Relaxed structures from a DFT study of interstitial Li at the coherent twin boundary on (111) in SiC (F-43m)

They can include metastable forms and reference structures, such as a clean host or a free molecule. Learned potentials proposed many of the starting structures, and made any amorphous part.

A guest at one site (C168LiSi168, charge +1), relaxed in r2SCAN:
337
Lattice="9.2414 -5.3355 0 0 10.671 0 0 0 35.2273" pbc="T T T"
Si 4.621 -2.668 0.001
Si 7.701 -2.669 0.001
Si 3.08 -0.003 0.007
Si 6.165 -0.003 0.007
Si 1.538 2.669 0.007
Si 4.623 2.669 0.007
Si 7.701 2.667 0.001
Si 0 5.336 0.001
Si 3.08 5.34 0.007
Si 6.16 5.336 0.001
Si 9.237 5.333 0.007
Si 1.54 8.003 0.001
C 4.621 -2.668 1.882
C 7.701 -2.668 1.882
C 3.08 -0.001 1.885
C 6.163 -0.001 1.885
C 1.54 2.668 1.885
C 4.621 2.668 1.885
C 7.701 2.667 1.882
C 0 5.335 1.882
C 3.08 5.337 1.885
C 6.16 5.335 1.882
C 9.239 5.334 1.885
C 1.54 8.003 1.882
Si 6.161 -3.557 2.514
Si 9.24 -3.558 2.516
Si 4.621 -0.89 2.516
Si 7.702 -0.89 2.516
Si 3.08 1.778 2.517
Si 6.162 1.778 2.516
Si 1.54 4.447 2.516
Si 4.621 4.447 2.516
Si 7.7 4.445 2.516
Si 0 7.114 2.514
Si 3.08 7.115 2.516
Si 1.539 9.781 2.516
C 6.161 -3.557 4.396
C 1.54 -0.89 4.398
C 4.621 -0.89 4.398
C 7.702 -0.89 4.397
C 0 1.778 4.398
C 3.08 1.778 4.398
C 6.161 1.778 4.398
C 1.54 4.446 4.398
C 4.621 4.446 4.398
C 7.7 4.446 4.397
C 0 7.114 4.396
C 3.08 7.115 4.397
Si 7.701 -4.447 5.027
Si 3.08 -1.778 5.028
Si 6.161 -1.779 5.027
Si 1.54 0.889 5.028
Si 4.621 0.889 5.028
Si 7.701 0.889 5.027
Si 0 3.557 5.028
Si 3.08 3.557 5.028
Si 6.16 3.557 5.028
Si 1.54 6.225 5.027
Si 4.62 6.225 5.027
Si -0.001 8.892 5.027
C 7.701 -4.446 6.91
C 3.08 -1.778 6.91
C 6.161 -1.779 6.91
C 1.54 0.889 6.91
C 4.62 0.889 6.91
C 7.701 0.889 6.91
C 0 3.557 6.91
C 3.08 3.557 6.91
C 6.16 3.557 6.91
C 1.54 6.225 6.91
C 4.62 6.225 6.91
C 0 8.892 6.91
Si 4.62 -2.668 7.544
Si 7.701 -2.668 7.544
Si 0 0 7.544
Si 3.08 0 7.544
Si 6.161 0 7.544
Si 1.54 2.668 7.544
Si 4.62 2.668 7.544
Si 7.701 2.668 7.544
Si 0 5.335 7.544
Si 3.08 5.336 7.544
Si 6.161 5.335 7.544
Si 1.54 8.003 7.544
C 4.62 -2.668 9.434
C 7.701 -2.668 9.434
C 0 0 9.434
C 3.08 0 9.434
C 6.161 0 9.434
C 1.54 2.668 9.434
C 4.62 2.668 9.434
C 7.701 2.668 9.434
C 0 5.335 9.434
C 3.08 5.335 9.434
C 6.16 5.335 9.434
C 1.54 8.003 9.434
Si 7.701 -4.446 10.059
Si 3.08 -1.779 10.059
Si 6.16 -1.779 10.059
Si 1.54 0.889 10.059
Si 4.62 0.889 10.059
Si 7.701 0.889 10.059
Si 0 3.557 10.059
Si 3.08 3.557 10.059
Si 6.16 3.557 10.059
Si 1.54 6.225 10.059
Si 4.62 6.225 10.059
Si 0 8.892 10.059
C 7.701 -4.446 11.946
C 3.08 -1.779 11.946
C 6.16 -1.779 11.946
C 1.54 0.889 11.946
C 4.62 0.889 11.946
C 7.701 0.889 11.946
C -0.001 3.557 11.946
C 3.08 3.557 11.946
C 6.16 3.557 11.946
C 1.54 6.225 11.946
C 4.62 6.225 11.946
C 0 8.893 11.946
Si 6.16 -3.557 12.571
Si 1.54 -0.889 12.571
Si 4.62 -0.889 12.571
Si 7.701 -0.889 12.571
Si -0.001 1.779 12.571
Si 3.08 1.778 12.572
Si 6.16 1.779 12.571
Si 1.54 4.446 12.571
Si 4.62 4.446 12.571
Si 7.701 4.446 12.571
Si -0.001 7.114 12.571
Si 3.08 7.114 12.571
C 6.16 -3.557 14.46
C 1.54 -0.889 14.46
C 4.62 -0.889 14.46
C 7.7 -0.889 14.46
C -0.001 1.779 14.46
C 3.08 1.779 14.46
C 6.16 1.779 14.46
C 1.54 4.446 14.46
C 4.62 4.446 14.46
C 7.701 4.446 14.46
C -0.001 7.114 14.46
C 3.08 7.114 14.46
Si 4.62 -2.668 15.084
Si 7.701 -2.668 15.084
Si 0 0 15.084
Si 3.08 0 15.084
Si 6.16 0 15.084
Si 1.54 2.668 15.084
Si 4.62 2.668 15.084
Si 7.701 2.668 15.084
Si -0.001 5.336 15.084
Si 3.08 5.335 15.084
Si 6.16 5.336 15.084
Si 1.54 8.003 15.084
C 4.62 -2.668 16.974
C 7.701 -2.667 16.974
C 0 0 16.974
C 3.08 0 16.975
C 6.16 0 16.974
C 1.54 2.668 16.975
C 4.62 2.668 16.975
C 7.701 2.668 16.974
C -0.001 5.336 16.974
C 3.08 5.335 16.974
C 6.161 5.336 16.974
C 1.54 8.003 16.974
Si 7.701 -4.446 17.595
Si 3.08 -1.779 17.596
Si 6.16 -1.778 17.595
Si 1.54 0.889 17.597
Si 4.62 0.889 17.597
Si 7.7 0.889 17.595
Si -0.001 3.557 17.596
Si 3.08 3.557 17.597
Si 6.161 3.557 17.596
Si 1.54 6.224 17.595
Si 4.62 6.224 17.595
Si 0 8.893 17.595
C 7.701 -4.446 19.488
C 3.08 -1.779 19.489
C 6.16 -1.778 19.488
C 1.54 0.89 19.49
C 4.62 0.89 19.49
C 7.7 0.89 19.488
C -0.001 3.557 19.489
C 3.08 3.557 19.49
C 6.161 3.557 19.489
C 1.54 6.224 19.488
C 4.62 6.224 19.488
C 0 8.893 19.488
Si 6.16 -3.557 20.105
Si 1.54 -0.889 20.109
Si 4.62 -0.889 20.109
Si 7.7 -0.889 20.108
Si 0 1.779 20.109
Si 3.08 1.779 20.111
Si 6.16 1.779 20.109
Si 1.54 4.446 20.109
Si 4.62 4.446 20.109
Si 7.702 4.447 20.108
Si -0.001 7.114 20.105
Si 3.08 7.113 20.108
C 6.16 -3.557 21.997
C 1.54 -0.889 22.004
C 4.62 -0.889 22.004
C 7.699 -0.888 22.002
C -0.001 1.779 22.004
C 3.08 1.779 22.009
C 6.161 1.779 22.004
C 1.539 4.446 22.004
C 4.621 4.446 22.004
C 7.702 4.447 22.002
C 0 7.114 21.997
C 3.08 7.112 22.002
Si 7.698 -2.668 22.618
Si 0 0.001 22.624
Si 3.08 -0.001 22.624
Si 6.16 0.001 22.624
Si 9.239 0.002 22.618
Si 1.538 2.669 22.624
Si 4.621 2.669 22.624
Si 7.704 2.668 22.618
Si 3.08 5.335 22.624
Si 6.162 5.338 22.618
Si 1.538 8.001 22.618
Si 4.622 8.001 22.618
C 7.694 -2.667 24.511
C 0.002 0.001 24.521
C 3.08 -0.005 24.524
C 6.159 0.001 24.521
C 9.237 0.005 24.511
C 1.536 2.67 24.524
C 4.624 2.67 24.524
C 7.707 2.669 24.511
C 3.08 5.333 24.521
C 6.164 5.341 24.511
C 1.537 7.997 24.511
C 4.623 7.997 24.511
Si 7.703 -4.442 25.142
Si 6.156 -1.778 25.142
Si 9.225 -1.769 25.12
Si 1.54 0.889 25.144
Si 4.62 0.889 25.144
Si 7.698 0.893 25.142
Si 3.08 3.557 25.144
Si 6.177 3.566 25.12
Si 1.538 6.221 25.142
Si 4.622 6.221 25.142
Si 0.004 8.893 25.142
Si 3.08 8.874 25.12
C 7.71 -4.434 27.042
C 6.146 -1.776 27.042
C 9.18 -1.743 27.019
C 7.692 0.901 27.042
C 6.222 3.592 27.019
C 1.534 6.211 27.042
C 4.626 6.211 27.042
C 3.08 8.822 27.019
C 0.015 8.895 27.042
C 1.553 0.896 27.054
C 4.608 0.896 27.054
C 3.08 3.542 27.054
Si 3.08 -0.14 27.619
Si 1.419 2.738 27.619
Si 4.741 2.738 27.619
Si 7.674 -2.664 27.674
Si 0.002 0.001 27.676
Si 6.159 0.001 27.676
Si 9.225 0.021 27.674
Si 7.728 2.671 27.674
Si 3.08 5.333 27.676
Si 6.177 5.357 27.674
Si 1.53 7.978 27.674
Si 4.631 7.978 27.674
Li 3.08 1.778 28.309
C 3.08 0.012 29.55
C 1.551 2.662 29.55
C 4.61 2.662 29.55
C 7.701 -2.667 29.558
C 6.162 -0.001 29.56
C 9.24 -0.001 29.558
C 7.701 2.669 29.558
C 3.08 5.337 29.56
C 6.162 5.335 29.558
C 9.24 5.335 29.56
C 1.541 8.003 29.558
C 4.619 8.003 29.558
Si 6.161 -3.557 30.197
Si 9.238 -3.561 30.194
Si 4.625 -0.89 30.194
Si 7.701 -0.89 30.196
Si 6.164 1.774 30.194
Si 7.701 4.446 30.196
Si 1.542 4.451 30.194
Si 4.619 4.451 30.194
Si 0 7.114 30.197
Si 3.08 7.114 30.196
Si 1.535 9.781 30.194
Si 3.08 1.778 30.343
C 6.161 -3.557 32.077
C 1.541 -0.888 32.077
C 4.62 -0.888 32.078
C 7.702 -0.89 32.077
C 0.002 1.778 32.077
C 6.159 1.778 32.077
C 1.541 4.445 32.077
C 4.62 4.445 32.077
C 7.7 4.446 32.077
C 0 7.114 32.077
C 3.08 7.115 32.077
C 3.08 1.778 32.152
Si 3.08 -1.779 32.714
Si 6.163 -1.78 32.713
Si 1.523 0.879 32.737
Si 4.638 0.879 32.737
Si 7.703 0.888 32.713
Si -0.001 3.557 32.714
Si 3.08 3.577 32.737
Si 6.161 3.557 32.714
Si 9.24 3.556 32.713
Si 1.54 6.227 32.713
Si 4.621 6.227 32.713
Si 7.699 6.224 32.713
C 7.701 -4.447 34.594
C 3.08 -1.778 34.594
C 6.161 -1.779 34.594
C 1.536 0.887 34.607
C 4.625 0.887 34.607
C 7.701 0.889 34.594
C 0 3.557 34.594
C 3.08 3.561 34.607
C 6.16 3.557 34.594
C 1.54 6.225 34.594
C 4.62 6.225 34.594
C -0.001 8.892 34.594

A guest at one site (C168LiSi168, charge +1), relaxed in r2SCAN:
337
Lattice="9.2414 -5.3355 0 0 10.671 0 0 0 35.2273" pbc="T T T"
C 7.698 -2.666 1.871
C -0.001 0 1.873
C 3.08 -0.001 1.876
C 6.161 0 1.873
C 9.238 0.001 1.871
C 1.539 2.668 1.876
C 4.622 2.668 1.876
C 7.704 2.669 1.871
C 3.08 5.336 1.873
C 6.163 5.337 1.871
C 1.54 8 1.871
C 4.62 8 1.871
Si 6.161 -3.557 2.494
Si 9.235 -3.556 2.485
Si 4.623 -0.896 2.485
Si 7.701 -0.889 2.494
Si 3.08 1.778 2.485
Si 6.167 1.78 2.485
Si 7.701 4.446 2.494
Si 1.536 4.451 2.485
Si 4.625 4.451 2.485
Si 0 7.114 2.494
Si 3.08 7.114 2.494
Si 1.538 9.776 2.485
C 6.161 -3.557 4.389
C 9.224 -3.554 4.381
C 4.626 -0.905 4.381
C 7.702 -0.89 4.391
C 3.08 1.779 4.388
C 6.178 1.782 4.381
C 7.7 4.446 4.391
C 1.529 4.46 4.381
C 4.632 4.46 4.381
C 0 7.114 4.389
C 3.08 7.116 4.391
C 1.534 9.766 4.381
Si 6.168 -1.786 5.018
Si 9.238 -1.776 5.017
Si 1.481 0.855 4.969
Si 4.68 0.855 4.969
Si 7.712 0.887 5.018
Si 9.234 3.549 5.018
Si 3.08 3.626 4.969
Si 6.164 3.559 5.017
Si 1.537 6.235 5.018
Si 4.624 6.235 5.018
Si 7.69 6.222 5.018
Si 3.08 8.889 5.017
Li 3.08 1.779 6.279
C 7.704 -4.441 6.907
C 6.155 -1.778 6.907
C 9.224 -1.768 6.908
C 1.538 0.888 6.91
C 4.623 0.888 6.91
C 7.698 0.894 6.907
C 3.08 3.56 6.91
C 6.178 3.567 6.908
C 1.538 6.22 6.907
C 4.623 6.22 6.907
C 0.005 8.893 6.907
C 3.08 8.873 6.908
Si 7.691 -2.666 7.549
Si 6.168 -0.004 7.549
Si 9.235 0.008 7.549
Si 7.711 2.67 7.549
Si 3.08 5.344 7.549
Si 6.168 5.344 7.549
Si 9.234 5.332 7.549
Si 1.537 7.994 7.549
Si 4.624 7.994 7.549
Si 3.08 -0.068 7.596
Si 1.481 2.702 7.596
Si 4.679 2.702 7.596
C 7.7 -2.666 9.438
C 0.001 0.001 9.435
C 6.16 0.001 9.435
C 9.239 0.001 9.438
C 7.703 2.67 9.438
C 3.08 5.335 9.435
C 6.163 5.337 9.438
C 1.541 8.002 9.438
C 4.62 8.002 9.438
C 3.08 -0.006 9.457
C 1.534 2.672 9.457
C 4.627 2.672 9.457
Si 7.701 -4.444 10.072
Si 6.159 -1.779 10.072
Si 9.231 -1.772 10.083
Si 1.535 0.887 10.08
Si 4.626 0.887 10.08
Si 7.701 0.892 10.072
Si 3.08 3.564 10.08
Si 6.171 3.564 10.083
Si 1.539 6.224 10.072
Si 4.622 6.224 10.072
Si 0.002 8.892 10.072
Si 3.08 8.881 10.083
C 7.702 -4.445 11.951
C 6.16 -1.777 11.951
C 9.239 -1.776 11.957
C 1.54 0.89 11.955
C 4.621 0.89 11.955
C 7.7 0.89 11.951
C 3.081 3.558 11.955
C 6.164 3.559 11.957
C 1.54 6.225 11.951
C 4.621 6.225 11.951
C 0.001 8.894 11.951
C 3.08 8.89 11.957
Si 6.161 -3.556 12.586
Si 9.24 -3.556 12.589
Si 1.54 -0.89 12.589
Si 4.621 -0.89 12.589
Si 7.699 -0.887 12.589
Si 3.081 1.779 12.589
Si 6.162 1.78 12.589
Si 1.539 4.448 12.589
Si 4.622 4.448 12.589
Si 7.704 4.448 12.589
Si 0 7.115 12.586
Si 3.081 7.112 12.589
C 6.161 -3.556 14.466
C 1.54 -0.889 14.468
C 4.621 -0.889 14.468
C 7.7 -0.888 14.468
C 0 1.779 14.468
C 3.081 1.779 14.467
C 6.161 1.779 14.468
C 1.54 4.447 14.468
C 4.621 4.447 14.468
C 7.702 4.448 14.468
C 0 7.115 14.466
C 3.081 7.114 14.468
Si 4.621 -2.668 15.1
Si 7.701 -2.667 15.1
Si 0 0.001 15.101
Si 3.081 0.001 15.101
Si 6.161 0.001 15.101
Si 1.54 2.669 15.101
Si 4.621 2.669 15.101
Si 7.702 2.669 15.1
Si 0 5.336 15.1
Si 3.081 5.336 15.101
Si 6.161 5.336 15.1
Si 1.54 8.003 15.1
C 4.621 -2.667 16.981
C 7.701 -2.667 16.981
C 0 0.001 16.982
C 3.081 0.001 16.981
C 6.161 0.001 16.982
C 1.54 2.668 16.981
C 4.621 2.668 16.981
C 7.702 2.668 16.981
C 0 5.336 16.981
C 3.081 5.336 16.982
C 6.161 5.336 16.981
C 1.54 8.004 16.981
Si 7.701 -4.446 17.612
Si 3.081 -1.778 17.612
Si 6.161 -1.778 17.612
Si 1.541 0.89 17.613
Si 4.621 0.89 17.613
Si 7.701 0.89 17.612
Si 0 3.558 17.612
Si 3.081 3.558 17.613
Si 6.161 3.558 17.612
Si 1.54 6.225 17.612
Si 4.621 6.225 17.612
Si 0 8.893 17.612
C 7.701 -4.446 19.495
C 3.081 -1.778 19.495
C 6.161 -1.778 19.495
C 1.541 0.89 19.495
C 4.621 0.89 19.495
C 7.701 0.89 19.495
C 0 3.558 19.495
C 3.081 3.557 19.495
C 6.161 3.558 19.495
C 1.54 6.225 19.495
C 4.621 6.225 19.495
C 0 8.893 19.495
Si 6.161 -3.557 20.124
Si 1.541 -0.889 20.124
Si 4.621 -0.889 20.124
Si 7.701 -0.889 20.124
Si 0 1.779 20.124
Si 3.081 1.779 20.125
Si 6.161 1.779 20.124
Si 1.54 4.447 20.124
Si 4.621 4.447 20.124
Si 7.701 4.447 20.124
Si 0 7.114 20.124
Si 3.081 7.114 20.124
C 6.161 -3.557 22.009
C 1.541 -0.889 22.009
C 4.621 -0.889 22.009
C 7.701 -0.889 22.009
C 0 1.779 22.009
C 3.081 1.779 22.009
C 6.161 1.779 22.009
C 1.54 4.447 22.009
C 4.621 4.447 22.009
C 7.701 4.447 22.009
C 0 7.114 22.009
C 3.081 7.114 22.009
Si 4.621 -2.667 22.636
Si 7.701 -2.667 22.636
Si 0 0 22.636
Si 3.081 0 22.636
Si 6.161 0 22.636
Si 1.54 2.668 22.636
Si 4.621 2.668 22.636
Si 7.701 2.668 22.636
Si 0 5.336 22.636
Si 3.081 5.336 22.636
Si 6.161 5.336 22.636
Si 1.541 8.004 22.636
C 4.621 -2.668 24.522
C 7.701 -2.668 24.522
C 0 0 24.522
C 3.081 0 24.522
C 6.161 0 24.522
C 1.54 2.668 24.522
C 4.621 2.668 24.522
C 7.701 2.668 24.522
C 0 5.336 24.522
C 3.081 5.336 24.522
C 6.161 5.336 24.522
C 1.541 8.003 24.522
Si 7.701 -4.446 25.152
Si 3.081 -1.778 25.152
Si 6.161 -1.778 25.152
Si 1.54 0.889 25.152
Si 4.621 0.889 25.152
Si 7.701 0.889 25.152
Si 0 3.557 25.152
Si 3.081 3.557 25.152
Si 6.161 3.557 25.152
Si 1.54 6.225 25.152
Si 4.621 6.225 25.152
Si 0 8.893 25.152
C 7.701 -4.446 27.045
C 3.081 -1.778 27.045
C 6.161 -1.779 27.045
C 1.54 0.889 27.045
C 4.621 0.889 27.045
C 7.701 0.889 27.045
C 0 3.557 27.045
C 3.081 3.557 27.045
C 6.161 3.557 27.045
C 1.54 6.225 27.045
C 4.621 6.225 27.045
C 0 8.893 27.045
Si 4.621 -2.668 27.667
Si 7.701 -2.668 27.667
Si 0 0 27.667
Si 3.081 0 27.667
Si 6.161 0 27.667
Si 1.54 2.668 27.667
Si 4.621 2.668 27.667
Si 7.701 2.668 27.667
Si 0 5.335 27.667
Si 3.081 5.336 27.667
Si 6.161 5.335 27.667
Si 1.54 8.003 27.667
C 4.621 -2.668 29.557
C 7.701 -2.668 29.557
C 0 0 29.557
C 3.081 0 29.557
C 6.161 0 29.557
C 1.54 2.668 29.557
C 4.621 2.668 29.557
C 7.701 2.668 29.557
C 0 5.335 29.557
C 3.081 5.335 29.557
C 6.161 5.335 29.557
C 1.54 8.003 29.557
Si 6.161 -3.557 30.179
Si 1.54 -0.889 30.179
Si 4.621 -0.889 30.179
Si 7.701 -0.889 30.179
Si 0 1.778 30.179
Si 3.081 1.778 30.179
Si 6.161 1.778 30.179
Si 1.54 4.446 30.179
Si 4.621 4.446 30.179
Si 7.701 4.446 30.179
Si 0 7.114 30.179
Si 3.081 7.114 30.179
C 6.161 -3.557 32.071
C 1.54 -0.889 32.071
C 4.621 -0.889 32.071
C 7.701 -0.889 32.071
C 0 1.778 32.071
C 3.08 1.778 32.072
C 6.161 1.778 32.071
C 1.54 4.446 32.071
C 4.621 4.446 32.071
C 7.701 4.446 32.071
C 0 7.114 32.071
C 3.08 7.114 32.071
Si 7.701 -4.446 32.691
Si 3.08 -1.779 32.692
Si 6.161 -1.779 32.691
Si 1.54 0.889 32.692
Si 4.621 0.889 32.692
Si 7.701 0.889 32.691
Si 0 3.557 32.692
Si 3.08 3.557 32.692
Si 6.161 3.557 32.692
Si 1.54 6.224 32.691
Si 4.621 6.224 32.691
Si 0 8.892 32.691
C 7.701 -4.446 34.585
C 3.08 -1.779 34.586
C 6.16 -1.779 34.585
C 1.54 0.889 34.586
C 4.621 0.889 34.586
C 7.701 0.89 34.585
C 0 3.557 34.586
C 3.08 3.557 34.586
C 6.161 3.557 34.586
C 1.54 6.224 34.585
C 4.621 6.224 34.585
C 0.001 8.892 34.585
Si 7.7 -2.667 35.204
Si -0.001 0 35.204
Si 3.08 0 35.204
Si 6.161 0 35.204
Si 9.24 0.001 35.204
Si 1.54 2.668 35.204
Si 4.621 2.668 35.204
Si 7.702 2.668 35.204
Si 3.08 5.336 35.204
Si 6.162 5.336 35.204
Si 1.54 8.002 35.204
Si 4.621 8.002 35.204
